Relaxed crystal structures

La2Pd8B (Amm2), relaxed in r2SCAN:
{"group": "Amm2", "cell": {"a": 4.349, "b": 16.898, "c": 5.314}, "sites": [["La", "4d", 0, 0.1222, 0], ["Pd", "2a", 0, 0, 0.4687], ["Pd", "2b", 0.5, 0, 0.8834], ["Pd", "4d", 0, 0.197, 0.5002], ["Pd", "4e", 0.5, 0.1024, 0.4819], ["Pd", "4e", 0.5, 0.2465, 0.2366], ["B", "2b", 0.5, 0, 0.2786]]}

LaPd3B (Pm-3m), relaxed in r2SCAN:
{"group": "Pm-3m", "cell": {"a": 4.391}, "sites": [["La", "1a", 0, 0, 0], ["Pd", "3c", 0, 0.5, 0.5], ["B", "1b", 0.5, 0.5, 0.5]]}

La2B12H (I4/mmm), no spin, relaxed in r2SCAN:
{"group": "I4/mmm", "cell": {"a": 5.94, "c": 8.308}, "sites": [["La", "4e", 0, 0, 0.2453], ["B", "8g", 0, 0.5, 0.149], ["B", "16l", 0.151, 0.3523, 0], ["H", "2a", 0, 0, 0]]}

LaB6 (Pm-3m), relaxed in PBEsol:
{"group": "Pm-3m", "cell": {"a": 4.13}, "sites": [["La", "1a", 0, 0, 0], ["B", "6f", 0.1997, 0.5, 0.5]]}
